Relaxed structures from a DFT study of interstitial H in amorphous In-Ga oxide (In:Ga = 1:1)

They can include metastable forms and reference structures, such as a clean host or a free molecule. Learned potentials proposed many of the starting structures, and made any amorphous part.

A periodic cell (Ga36HIn36O108, charge +1), relaxed in r2SCAN:
181
Lattice="13.2311 0 0 0 13.2311 0 0 0 13.2311" pbc="T T T"
In 3 0.666 0.033
O 8.379 9.616 0.022
Ga 0.855 3.407 0.062
O 6.686 3.958 0.097
In 11.273 1.083 0.3
O 9.088 5.029 0.338
O 6.848 6.784 0.254
In 4.82 10.486 0.39
In 10.947 4.299 0.848
O 4.271 8.499 0.836
O 12.505 5.56 0.94
O 12.761 2.554 1.042
O 1.827 4.595 1.039
O 9.333 11.82 1.088
Ga 0.254 9.121 1.207
O 4.664 5.619 1.324
O 1.788 7.575 1.314
In 5.856 2.593 1.433
Ga 7.598 5.144 1.387
O 6.29 11.491 1.386
O 12.282 13.038 1.53
O 11.862 10.092 1.642
O 2 0.671 1.859
O 9.826 1.357 1.95
In 5.612 7.369 2.027
In 7.948 10.345 1.955
Ga 3.363 4.594 2.06
O 1.562 9.984 2.22
O 4.004 2.897 2.284
Ga 2.986 8.795 2.318
O 6.867 1.047 2.38
In 0.717 6.004 2.404
O 4.251 0.034 2.543
Ga 9.381 12.888 2.558
O 7.102 3.822 2.74
O 4.029 10.392 2.689
Ga 12.121 11.566 2.737
In 2.461 11.875 2.678
In 0.148 1.147 2.763
O 7.253 6.328 2.802
O 12.897 7.954 2.775
Ga 11.081 8.734 2.802
Ga 5.975 12.648 2.796
O 10.371 4.085 2.87
O 9.359 9.334 2.996
H 7.416 1.474 3.051
O 6.651 8.964 3.186
Ga 3.291 1.505 3.28
O 10.322 6.994 3.347
Ga 10.35 2.359 3.415
O 2.461 5.286 3.503
O 7.896 12.134 3.46
O 4.03 7.807 3.622
O 0.451 12.198 3.578
O 10.674 12.278 3.735
O 1.642 2.152 3.986
O 12.803 5.349 4.05
Ga 10.983 5.445 4.003
In 8.431 7.75 4.006
O 11.925 1.78 4.189
Ga 6.693 4.976 4.164
O 11.835 9.877 4.227
In 5.146 9.823 4.383
Ga 0.056 8.629 4.49
O 5.565 12.014 4.609
O 9.288 1.533 4.723
O 4.9 5.008 4.705
Ga 3.434 6.317 4.689
O 2.676 12.381 4.798
O 1.505 7.208 4.942
O 4.299 1.549 4.951
O 1.231 9.823 5.209
O 7.644 6.213 5.251
In 11.005 0.24 5.441
Ga 1.064 11.644 5.408
In 7.525 12.012 5.534
Ga 4.22 12.997 5.529
Ga 1.43 2.758 5.669
O 7.01 3.596 5.708
O 10.524 4.765 5.677
Ga 0.166 6.034 5.666
O 12.273 7.679 5.804
O 9.281 8.642 5.808
In 10.762 10.138 5.934
Ga 8.091 2.117 5.968
In 4.77 3.341 6.016
O 3.985 9.726 6.102
O 12.657 12.316 6.079
O 6.813 10.121 6.203
O 0.18 4 6.299
O 7.119 0.664 6.409
O 9.517 11.914 6.419
In 8.633 5.012 6.534
O 3.563 6.793 6.523
In 2.313 8.535 6.473
O 2.764 3.553 6.696
In 11.478 3.331 6.935
O 1.423 1.356 6.958
Ga 8.041 8.92 7.079
O 11.677 1.279 7.219
O 9.272 2.95 7.242
O 4.502 12.755 7.328
Ga 0.048 0.221 7.433
O 1.53 11.569 7.379
O 0.42 6.394 7.48
O 11.945 9.886 7.642
Ga 12.573 7.969 7.659
In 5.244 9.469 7.654
O 6.685 8.021 7.898
O 4.685 2.425 7.992
O 1.051 8.889 8.126
Ga 2.802 2.082 8.156
In 6.03 0.705 8.267
In 0.873 4.593 8.339
O 8.714 5.865 8.32
Ga 3.888 6.317 8.287
Ga 8.999 11.721 8.277
O 5.465 5.327 8.435
O 8.907 9.84 8.404
Ga 0.252 10.756 8.595
O 7.295 12.209 8.639
In 3.118 12.002 8.722
O 12.05 4.167 8.799
O 7.063 2.517 8.905
O 3.858 8.119 8.942
Ga 8.873 2.635 9.037
O 11.311 7.621 8.97
O 13.083 12.597 9.056
O 2.618 5.386 9.197
O 10.45 11.697 9.32
O 2.632 0.664 9.414
Ga 5.76 3.759 9.386
In 7.056 6.58 9.386
O 4.843 10.56 9.381
O 1.671 2.935 9.453
In 10.683 9.566 9.547
O 9.488 1.022 9.661
In 10.155 6.102 9.785
In 11.417 0.101 10.07
In 1.736 8.647 10.087
O 1.982 10.859 10.075
O 9.604 3.854 10.174
O 12.847 9.708 10.182
O 5.497 0.237 10.328
O 8.69 7.48 10.543
In 6.395 11.588 10.482
Ga 4.729 8.949 10.592
Ga 1.313 1.306 10.662
O 6.917 4.812 10.702
O 12.671 1.626 10.763
O 4.728 3.128 10.785
In 11.773 3.548 10.828
O 5.847 7.478 10.92
In 2.671 4.133 10.952
Ga 8.762 0.488 11.311
O 1.292 7.097 11.341
O 11.192 5.527 11.446
Ga 5.675 1.656 11.489
O 8.124 12.017 11.527
O 3.206 9.005 11.601
O 10.628 10.176 11.647
O 0.424 4.344 11.723
O 7.573 1.811 11.766
O 5.881 10.001 11.789
O 3.667 5.616 11.932
Ga 1.887 11.365 11.899
O 1.485 13.16 11.901
In 8.456 3.774 11.977
Ga 12.372 9.761 12.003
O 10.424 13.172 12.014
In 7.548 8.206 12.099
O 2.113 2.407 12.225
In 5.631 5.496 12.31
In 12.854 6.372 12.272
O 10.539 2.862 12.571
Ga 9.373 11.107 12.624
In 2.864 7.284 12.793
O 0.631 10.422 12.827
O 4.963 1.366 13.139
O 12.457 8.255 13.065
O 3.29 11.738 13.11

A periodic cell (Ga36HIn36O108, charge +1), relaxed in HSE06:
181
Lattice="13.2311 0 0 0 13.2311 0 0 0 13.2311" pbc="T T T"
In 2.994 0.669 0.024
O 8.338 9.603 0.008
Ga 0.858 3.415 0.058
O 6.665 3.952 0.095
In 11.28 1.111 0.306
O 9.059 5.022 0.34
O 6.82 6.771 0.253
In 4.809 10.49 0.377
O 4.272 8.506 0.837
In 10.926 4.34 0.851
O 12.501 5.567 0.933
O 12.79 2.535 1.034
O 1.811 4.583 1.071
O 9.317 11.787 1.078
Ga 0.25 9.124 1.213
O 4.667 5.606 1.346
O 1.791 7.567 1.308
In 5.84 2.596 1.433
Ga 7.564 5.144 1.382
O 6.272 11.457 1.407
O 12.283 13.051 1.519
O 11.871 10.088 1.667
O 2.017 0.656 1.854
O 9.817 1.338 1.942
In 5.592 7.363 2.036
In 7.936 10.326 1.952
Ga 3.354 4.596 2.074
O 1.578 9.989 2.183
O 4.003 2.898 2.296
Ga 2.985 8.791 2.311
O 6.84 1.047 2.371
In 0.712 6.006 2.406
Ga 9.388 12.864 2.537
O 4.248 0.019 2.569
In 0.169 1.148 2.737
O 7.088 3.823 2.733
O 4.017 10.386 2.702
Ga 12.136 11.584 2.714
In 2.466 11.869 2.694
O 7.232 6.327 2.8
O 12.905 7.959 2.786
Ga 11.082 8.732 2.82
Ga 5.973 12.64 2.796
O 10.397 4.071 2.868
O 9.341 9.282 2.946
H 7.414 1.464 3.018
O 6.641 8.954 3.199
Ga 3.299 1.499 3.283
Ga 10.358 2.341 3.398
O 10.33 6.981 3.368
O 2.46 5.303 3.51
O 7.9 12.136 3.453
O 4.02 7.799 3.614
O 0.462 12.188 3.567
O 10.683 12.27 3.713
O 1.65 2.128 3.993
Ga 10.988 5.43 4.014
In 8.432 7.727 3.993
O 11.935 1.75 4.141
O 12.806 5.363 4.058
Ga 6.692 4.961 4.168
O 11.806 9.849 4.256
In 5.141 9.825 4.373
Ga 0.04 8.62 4.511
O 5.575 12.007 4.612
O 9.316 1.542 4.733
O 4.906 5.003 4.729
Ga 3.438 6.317 4.699
O 2.683 12.365 4.809
O 4.307 1.538 4.953
O 1.495 7.211 4.971
O 7.679 6.177 5.231
O 1.224 9.819 5.204
In 11.029 0.23 5.405
Ga 1.071 11.638 5.413
In 7.536 12.014 5.523
Ga 4.228 12.989 5.529
Ga 1.436 2.744 5.672
O 7.016 3.579 5.709
O 10.528 4.754 5.688
Ga 0.165 6.034 5.681
O 12.271 7.674 5.83
O 9.247 8.646 5.792
Ga 8.111 2.113 5.973
In 4.777 3.321 6.007
In 10.742 10.103 5.956
O 4.006 9.686 6.091
O 12.685 12.338 6.072
O 6.815 10.152 6.233
O 0.19 3.988 6.302
O 7.15 0.653 6.419
O 9.524 11.896 6.407
In 8.643 5.008 6.544
O 3.545 6.791 6.53
In 2.31 8.545 6.47
O 2.78 3.524 6.688
In 11.483 3.337 6.943
O 1.421 1.355 6.968
Ga 8.034 8.943 7.081
O 11.669 1.292 7.164
O 9.27 2.961 7.256
O 4.499 12.771 7.332
Ga 0.024 0.252 7.425
O 1.551 11.524 7.384
O 0.374 6.361 7.501
O 11.954 9.89 7.638
Ga 12.573 7.957 7.681
In 5.245 9.463 7.654
O 6.695 8.035 7.908
O 4.7 2.424 7.985
O 1.053 8.861 8.13
Ga 2.816 2.079 8.152
In 6.042 0.705 8.266
In 0.873 4.578 8.344
O 8.702 5.847 8.334
Ga 3.877 6.324 8.293
Ga 9.006 11.728 8.266
O 8.943 9.848 8.383
O 5.453 5.339 8.463
Ga 0.252 10.764 8.579
In 3.112 12.011 8.716
O 7.315 12.226 8.662
O 12.07 4.12 8.803
O 7.066 2.518 8.918
O 3.865 8.126 8.938
Ga 8.875 2.647 9.05
O 11.287 7.646 8.978
O 13.067 12.604 9.029
O 2.608 5.389 9.199
O 10.447 11.72 9.323
O 2.63 0.665 9.405
Ga 5.763 3.759 9.386
In 7.041 6.581 9.386
O 4.857 10.565 9.364
O 1.698 2.942 9.452
In 10.708 9.604 9.537
O 9.504 1.043 9.674
In 10.13 6.135 9.798
In 11.424 0.111 10.082
In 1.736 8.669 10.088
O 1.996 10.868 10.081
O 9.598 3.862 10.196
O 12.851 9.731 10.175
O 5.516 0.249 10.327
In 6.396 11.604 10.483
O 8.656 7.454 10.559
Ga 4.732 8.968 10.583
Ga 1.321 1.326 10.658
O 12.68 1.643 10.733
O 6.902 4.819 10.715
O 4.732 3.133 10.783
In 11.774 3.563 10.835
In 2.68 4.14 10.948
O 5.846 7.499 10.918
Ga 8.774 0.494 11.312
O 1.281 7.13 11.345
O 11.214 5.553 11.412
Ga 5.68 1.663 11.492
O 8.132 12.026 11.527
O 3.21 8.996 11.589
O 10.626 10.178 11.643
O 0.425 4.356 11.729
O 7.581 1.815 11.77
O 5.859 10.035 11.78
Ga 1.88 11.384 11.896
O 1.498 13.181 11.892
In 8.44 3.779 11.978
O 3.652 5.614 11.962
Ga 12.373 9.768 11.999
O 10.442 13.219 12.014
In 7.529 8.177 12.107
O 2.116 2.422 12.219
In 5.615 5.486 12.311
In 12.858 6.382 12.271
O 10.566 2.9 12.591
Ga 9.343 11.075 12.617
In 2.853 7.301 12.782
O 0.619 10.446 12.815
O 4.947 1.379 13.134
O 12.47 8.267 13.06
O 3.299 11.748 13.086

A periodic cell (Ga36In36O108), relaxed in r2SCAN:
180
Lattice="13.2311 0 0 0 13.2311 0 0 0 13.2311" pbc="T T T"
In 3.036 0.674 0.014
Ga 0.87 3.409 0.047
O 8.372 9.628 0.019
O 6.713 3.879 0.174
In 11.259 1.091 0.269
O 6.86 6.755 0.259
O 9.114 5.013 0.361
In 4.797 10.476 0.377
O 4.272 8.496 0.841
In 10.983 4.271 0.861
O 12.541 5.551 0.931
O 12.762 2.583 1.022
O 1.877 4.544 1.045
O 9.252 11.923 1.071
Ga 0.217 9.162 1.206
O 4.622 5.661 1.272
O 1.794 7.558 1.313
Ga 7.631 5.082 1.43
O 6.258 11.412 1.402
O 12.371 13.061 1.403
In 6.09 2.368 1.557
O 11.818 10.124 1.635
O 2.038 0.69 1.843
O 9.863 1.477 1.861
In 5.624 7.367 2.025
In 7.964 10.356 1.968
Ga 3.428 4.537 2.055
O 1.554 9.985 2.188
O 7.163 0.803 2.327
O 4.167 2.88 2.297
Ga 2.974 8.787 2.319
In 0.759 5.991 2.395
Ga 8.985 13.14 2.473
O 4.292 0.046 2.554
Ga 11.974 11.684 2.632
In 2.443 11.882 2.641
In 0.166 1.158 2.721
O 3.991 10.386 2.707
O 7.167 3.791 2.798
O 7.238 6.295 2.809
O 12.882 7.976 2.759
Ga 11.066 8.747 2.8
Ga 6.017 12.637 2.785
O 10.397 4.107 2.879
O 9.337 9.275 2.953
O 6.64 8.929 3.206
Ga 3.333 1.524 3.256
Ga 10.372 2.366 3.386
O 10.328 6.994 3.372
O 2.501 5.257 3.484
O 7.862 11.941 3.516
O 0.374 12.205 3.521
O 4.022 7.796 3.617
O 10.53 12.45 3.555
O 1.67 2.178 3.943
O 12.822 5.359 4.03
Ga 10.999 5.453 4.012
In 8.418 7.727 4.003
O 11.96 1.793 4.152
Ga 6.698 4.951 4.188
O 11.771 9.887 4.237
In 5.14 9.827 4.376
Ga 0.007 8.646 4.476
O 5.522 12.005 4.627
O 9.332 1.568 4.721
O 4.903 5.005 4.721
Ga 3.435 6.31 4.684
O 2.62 12.394 4.763
O 1.508 7.194 4.924
O 4.274 1.547 4.966
O 1.207 9.819 5.176
In 10.984 0.209 5.342
O 7.646 6.197 5.264
Ga 1.004 11.639 5.334
Ga 4.175 12.985 5.509
Ga 1.428 2.745 5.635
In 7.48 11.992 5.555
O 6.991 3.593 5.729
O 10.547 4.79 5.696
Ga 0.168 6.032 5.654
O 12.274 7.675 5.799
O 9.248 8.614 5.816
Ga 8.081 2.114 5.91
In 4.763 3.332 6.02
In 10.721 10.113 5.956
O 12.612 12.283 6.042
O 3.957 9.723 6.096
O 6.778 10.095 6.221
O 0.176 3.988 6.266
O 7.125 0.667 6.405
In 2.288 8.532 6.449
O 9.495 11.892 6.403
In 8.646 5.008 6.545
O 3.555 6.792 6.528
O 2.747 3.54 6.691
O 1.398 1.344 6.928
In 11.473 3.295 6.898
Ga 8.009 8.899 7.086
O 11.654 1.247 7.156
O 9.259 2.957 7.222
O 1.494 11.558 7.348
O 4.467 12.772 7.315
Ga 0.019 0.197 7.386
O 0.4 6.377 7.473
O 11.929 9.869 7.643
Ga 12.562 7.956 7.66
In 5.211 9.443 7.651
O 6.659 8.004 7.917
O 4.67 2.426 7.996
Ga 2.79 2.061 8.132
O 1.041 8.876 8.123
In 6.016 0.717 8.25
In 0.873 4.563 8.302
O 8.681 5.864 8.335
Ga 3.873 6.318 8.295
Ga 8.984 11.718 8.259
O 8.894 9.833 8.391
O 5.447 5.329 8.476
Ga 0.229 10.745 8.579
O 7.274 12.205 8.607
In 3.085 11.985 8.688
O 12.059 4.116 8.769
O 7.053 2.53 8.91
Ga 8.865 2.653 9.018
O 11.286 7.616 8.959
O 3.836 8.115 8.958
O 13.061 12.589 9.023
O 2.589 5.388 9.182
O 10.433 11.695 9.305
O 2.616 0.646 9.385
O 1.68 2.926 9.441
Ga 5.76 3.764 9.421
In 7.034 6.579 9.423
O 4.816 10.564 9.363
O 9.48 1.03 9.622
In 10.658 9.563 9.554
In 10.13 6.106 9.79
In 11.408 0.108 10.039
In 1.736 8.647 10.09
O 1.962 10.854 10.07
O 9.597 3.865 10.165
O 12.823 9.702 10.178
O 5.503 0.257 10.318
In 6.373 11.598 10.458
Ga 1.318 1.308 10.646
O 8.69 7.489 10.556
Ga 4.723 8.962 10.598
O 12.677 1.622 10.741
O 4.73 3.124 10.813
In 11.785 3.554 10.807
O 6.91 4.809 10.753
In 2.664 4.144 10.939
O 5.853 7.514 10.931
Ga 8.757 0.488 11.27
O 11.217 5.54 11.418
O 1.305 7.105 11.358
Ga 5.69 1.655 11.511
O 8.114 12.021 11.48
O 3.201 9.015 11.614
O 0.443 4.353 11.71
O 10.601 10.204 11.65
O 7.59 1.814 11.754
O 5.858 10.036 11.778
O 3.698 5.639 11.863
Ga 1.873 11.368 11.899
O 1.518 13.169 11.881
In 8.472 3.77 11.995
Ga 12.341 9.778 11.997
O 10.416 13.187 11.974
In 7.539 8.196 12.121
O 2.124 2.408 12.206
In 12.861 6.387 12.275
In 5.62 5.407 12.405
O 10.565 2.883 12.532
Ga 9.334 11.141 12.635
In 2.896 7.268 12.804
O 0.594 10.451 12.818
O 12.442 8.272 13.064
O 3.251 11.729 13.149
O 5.008 1.328 13.161

A periodic cell (Ga36HIn36O108, charge -1), relaxed in r2SCAN:
181
Lattice="13.2311 0 0 0 13.2311 0 0 0 13.2311" pbc="T T T"
In 2.961 0.69 0.015
Ga 0.85 3.426 0.048
O 8.187 9.682 0.001
O 3.124 11.733 0.064
O 6.721 3.934 0.183
O 6.861 6.763 0.231
In 11.262 1.087 0.313
O 9.123 5.098 0.343
In 4.813 10.645 0.507
In 10.972 4.322 0.848
O 4.29 8.591 0.835
O 12.599 5.507 0.897
H 7.355 1.116 0.966
O 12.767 2.56 1.027
O 1.92 4.546 0.996
O 9.324 11.808 1.12
O 4.552 5.758 1.197
Ga 0.246 9.126 1.199
O 1.804 7.587 1.294
Ga 7.64 5.132 1.423
O 6.28 11.627 1.532
O 12.304 13.046 1.523
In 6.211 2.295 1.589
O 11.854 10.101 1.64
O 2.002 0.753 1.856
O 9.855 1.343 1.96
Ga 3.466 4.537 2.019
In 5.623 7.434 1.984
In 7.896 10.384 2.006
O 1.534 9.982 2.247
O 4.237 2.906 2.292
Ga 2.983 8.822 2.304
In 0.784 5.985 2.377
O 4.222 0.036 2.606
Ga 9.362 12.901 2.597
O 12.895 7.935 2.743
O 4.003 10.413 2.711
Ga 12.104 11.584 2.728
In 2.45 11.912 2.653
In 0.149 1.175 2.77
O 7.267 3.849 2.788
O 7.191 6.356 2.801
Ga 11.072 8.716 2.773
O 10.422 4.084 2.854
O 9.322 9.23 2.858
Ga 5.982 12.762 2.992
O 6.635 8.989 3.221
Ga 3.343 1.579 3.258
O 10.343 6.967 3.334
Ga 10.343 2.368 3.425
O 2.53 5.269 3.437
O 6.543 1.241 3.483
O 7.92 12.115 3.532
O 4.028 7.826 3.603
O 0.443 12.2 3.567
O 10.677 12.287 3.763
O 1.651 2.222 3.951
O 12.845 5.332 4.005
Ga 11.012 5.431 4.017
In 8.451 7.707 4.011
O 11.924 1.776 4.2
Ga 6.701 4.968 4.175
O 11.81 9.844 4.205
In 5.102 9.823 4.409
Ga 0.038 8.603 4.459
O 9.284 1.598 4.734
O 4.902 5.052 4.703
Ga 3.436 6.331 4.658
O 5.502 11.962 4.695
O 2.643 12.315 4.818
Ga 7.452 1.829 4.948
O 1.528 7.182 4.895
O 4.128 1.575 5.047
O 7.762 6.099 5.243
O 1.17 9.786 5.259
Ga 1.016 11.614 5.388
In 10.933 0.301 5.492
O 6.909 3.499 5.598
Ga 0.183 6.004 5.636
In 7.478 11.966 5.618
Ga 4.152 13.002 5.558
Ga 1.43 2.744 5.662
O 10.573 4.781 5.676
O 9.28 8.736 5.746
O 12.285 7.629 5.769
In 10.791 10.236 5.921
In 4.718 3.385 6.027
O 3.948 9.688 6.136
O 12.586 12.269 6.057
O 6.775 10.084 6.226
O 7.051 0.646 6.311
O 0.168 3.994 6.294
In 8.621 4.751 6.52
O 3.56 6.769 6.518
In 2.282 8.483 6.489
O 9.509 11.928 6.457
O 2.716 3.594 6.714
O 1.428 1.335 6.938
In 11.481 3.327 6.972
Ga 8.046 8.906 7.043
O 11.74 1.257 7.247
O 9.443 3.004 7.333
Ga 0.075 0.147 7.421
O 0.498 6.424 7.434
O 1.458 11.607 7.396
O 4.448 12.818 7.361
Ga 12.572 7.961 7.621
O 11.919 9.855 7.637
In 5.223 9.382 7.678
O 6.696 7.951 7.806
O 4.655 2.471 8.002
In 6.061 0.796 8.185
Ga 2.794 2.066 8.151
O 1.035 8.902 8.152
In 0.89 4.603 8.308
O 8.697 5.82 8.255
Ga 3.89 6.323 8.298
Ga 8.996 11.709 8.314
O 8.861 9.82 8.409
O 5.472 5.364 8.47
Ga 0.197 10.724 8.635
O 7.291 12.249 8.593
In 3.091 11.992 8.725
O 12.059 4.262 8.827
O 7.07 2.599 8.868
O 11.329 7.568 8.92
O 3.834 8.115 8.943
Ga 8.889 2.627 9.005
O 13.043 12.565 9.07
O 2.597 5.412 9.194
O 4.84 10.579 9.339
O 2.586 0.654 9.41
O 1.67 2.947 9.437
Ga 5.797 3.815 9.428
In 7.115 6.622 9.372
O 10.428 11.631 9.376
O 9.472 0.997 9.649
In 10.608 9.464 9.575
In 10.222 5.973 9.654
In 11.385 0.09 10.053
In 1.807 8.607 10.073
O 1.963 10.841 10.107
O 5.488 0.342 10.244
O 9.607 3.826 10.208
O 12.765 9.693 10.199
In 6.355 11.705 10.448
O 8.865 7.482 10.489
Ga 1.29 1.319 10.652
O 12.649 1.63 10.733
O 6.934 4.902 10.746
Ga 4.782 9.11 10.687
O 4.753 3.208 10.83
In 11.775 3.55 10.84
O 6.051 7.776 10.842
In 2.669 4.164 10.943
Ga 8.75 0.53 11.319
O 11.194 5.536 11.43
O 1.319 7.113 11.379
Ga 5.649 1.68 11.509
O 8.099 12.064 11.517
O 7.558 1.879 11.648
O 3.215 8.988 11.606
O 0.44 4.361 11.7
O 3.75 5.723 11.745
O 10.53 10.111 11.701
O 5.667 10.341 11.847
Ga 1.842 11.358 11.938
O 1.46 13.158 11.883
In 8.457 3.802 12.003
Ga 12.302 9.748 12.014
O 10.411 13.196 12.017
In 7.763 8.069 12.117
O 2.083 2.417 12.179
In 12.858 6.387 12.239
In 5.611 5.375 12.407
O 10.537 2.875 12.596
Ga 9.288 11.118 12.639
In 2.943 7.269 12.819
O 0.564 10.418 12.833
O 4.895 1.326 13.105
O 12.415 8.241 13.079

A periodic cell (Ga36HIn36O108, charge -1), relaxed in HSE06:
181
Lattice="13.2311 0 0 0 13.2311 0 0 0 13.2311" pbc="T T T"
In 2.954 0.688 0.006
Ga 0.857 3.433 0.042
O 8.17 9.646 -0.001
O 3.127 11.736 0.048
O 6.722 3.909 0.187
O 6.823 6.735 0.238
In 11.272 1.121 0.312
O 9.099 5.1 0.342
In 4.795 10.648 0.525
In 10.957 4.371 0.841
O 4.293 8.579 0.834
O 12.595 5.524 0.884
H 7.275 1.063 0.994
O 12.794 2.547 1.015
O 1.9 4.518 1.048
O 9.305 11.774 1.104
Ga 0.228 9.137 1.201
O 4.595 5.696 1.256
O 1.809 7.563 1.286
Ga 7.614 5.13 1.421
O 12.308 13.065 1.505
In 6.2 2.296 1.616
O 6.27 11.588 1.559
O 11.852 10.101 1.667
O 2.019 0.73 1.854
O 9.838 1.325 1.936
In 5.601 7.409 2.003
In 7.889 10.36 2.007
Ga 3.454 4.519 2.05
O 1.548 9.977 2.2
O 4.23 2.889 2.316
Ga 2.975 8.803 2.292
In 0.78 5.981 2.377
O 4.225 0.013 2.627
Ga 9.361 12.88 2.567
In 0.169 1.182 2.739
O 12.899 7.945 2.749
O 3.987 10.395 2.711
Ga 12.117 11.611 2.699
In 2.451 11.9 2.661
O 7.253 3.849 2.783
O 10.442 4.072 2.84
O 7.186 6.352 2.805
Ga 11.068 8.719 2.797
O 9.305 9.192 2.84
Ga 5.99 12.759 2.994
O 6.621 8.972 3.229
Ga 3.346 1.553 3.266
Ga 10.341 2.35 3.393
O 10.346 6.959 3.352
O 6.557 1.228 3.505
O 2.518 5.272 3.455
O 7.931 12.101 3.524
O 0.455 12.184 3.549
O 4.013 7.81 3.593
O 10.685 12.288 3.728
O 1.656 2.193 3.958
Ga 11.013 5.417 4.017
O 12.843 5.35 4.009
In 8.448 7.683 4.006
O 11.925 1.751 4.138
Ga 6.698 4.951 4.182
O 11.782 9.817 4.238
In 5.096 9.822 4.391
Ga 0.024 8.593 4.479
O 9.303 1.6 4.727
O 4.904 5.036 4.715
Ga 3.437 6.321 4.664
O 5.512 11.944 4.693
O 2.651 12.297 4.821
O 1.51 7.186 4.917
Ga 7.473 1.817 4.964
O 4.133 1.55 5.051
O 7.768 6.076 5.235
O 1.171 9.782 5.244
In 10.96 0.289 5.443
Ga 1.024 11.608 5.387
O 6.912 3.484 5.598
Ga 0.176 6.004 5.648
In 7.488 11.96 5.599
Ga 4.162 12.982 5.559
Ga 1.435 2.739 5.661
O 10.573 4.776 5.676
O 9.239 8.714 5.747
O 12.279 7.627 5.794
In 10.753 10.177 5.936
In 4.724 3.355 6.01
O 12.627 12.305 6.041
O 3.974 9.642 6.119
O 7.072 0.625 6.318
O 0.175 3.987 6.29
O 6.781 10.113 6.266
O 9.515 11.903 6.435
In 8.633 4.773 6.533
O 3.533 6.753 6.512
In 2.283 8.491 6.479
O 2.732 3.574 6.703
O 1.43 1.339 6.943
In 11.478 3.34 6.977
Ga 8.033 8.921 7.062
O 11.727 1.277 7.179
Ga 0.052 0.188 7.403
O 9.445 3.044 7.357
O 1.485 11.566 7.399
O 4.457 12.804 7.364
O 0.453 6.394 7.454
Ga 12.567 7.949 7.642
O 11.926 9.865 7.622
In 5.217 9.389 7.685
O 6.691 7.973 7.836
O 4.667 2.457 7.98
Ga 2.808 2.068 8.142
O 1.028 8.882 8.14
In 6.07 0.798 8.184
In 0.892 4.589 8.308
O 8.676 5.826 8.273
Ga 3.873 6.324 8.288
Ga 9 11.722 8.292
O 8.899 9.832 8.396
O 5.457 5.379 8.504
Ga 0.206 10.739 8.61
O 7.314 12.276 8.623
In 3.084 12.008 8.722
O 12.086 4.214 8.826
O 7.071 2.605 8.888
O 11.296 7.603 8.93
O 3.804 8.121 8.9
Ga 8.891 2.655 9.022
O 13.036 12.587 9.034
O 2.588 5.417 9.199
O 4.868 10.581 9.345
O 2.591 0.661 9.4
O 1.698 2.953 9.431
Ga 5.807 3.827 9.445
In 7.087 6.628 9.389
O 10.43 11.678 9.358
In 10.655 9.536 9.545
O 9.497 1.037 9.664
In 10.184 6.019 9.682
In 1.863 8.62 10.03
In 11.4 0.113 10.057
O 1.986 10.846 10.106
O 5.508 0.36 10.244
O 9.598 3.857 10.23
O 12.762 9.747 10.177
O 8.803 7.417 10.533
In 6.37 11.738 10.459
Ga 1.3 1.337 10.645
O 12.664 1.656 10.706
Ga 4.814 9.173 10.718
O 4.752 3.211 10.829
In 11.782 3.574 10.839
O 6.902 4.91 10.775
O 6.046 7.822 10.841
In 2.674 4.163 10.935
Ga 8.775 0.538 11.319
O 11.232 5.566 11.395
O 1.309 7.175 11.36
Ga 5.656 1.687 11.517
O 8.126 12.07 11.515
O 3.235 8.997 11.587
O 7.572 1.874 11.669
O 0.456 4.382 11.705
O 10.534 10.117 11.684
O 3.713 5.696 11.826
O 5.658 10.412 11.868
Ga 1.838 11.369 11.933
O 1.479 13.17 11.866
O 10.444 0.019 12.008
In 8.444 3.808 12.006
Ga 12.31 9.759 11.994
In 7.733 8.027 12.143
O 2.083 2.427 12.172
In 12.877 6.404 12.231
In 5.576 5.328 12.447
O 10.566 2.92 12.606
Ga 9.262 11.071 12.633
In 2.919 7.309 12.789
O 0.547 10.448 12.822
O 4.87 1.336 13.093
O 12.431 8.258 13.063
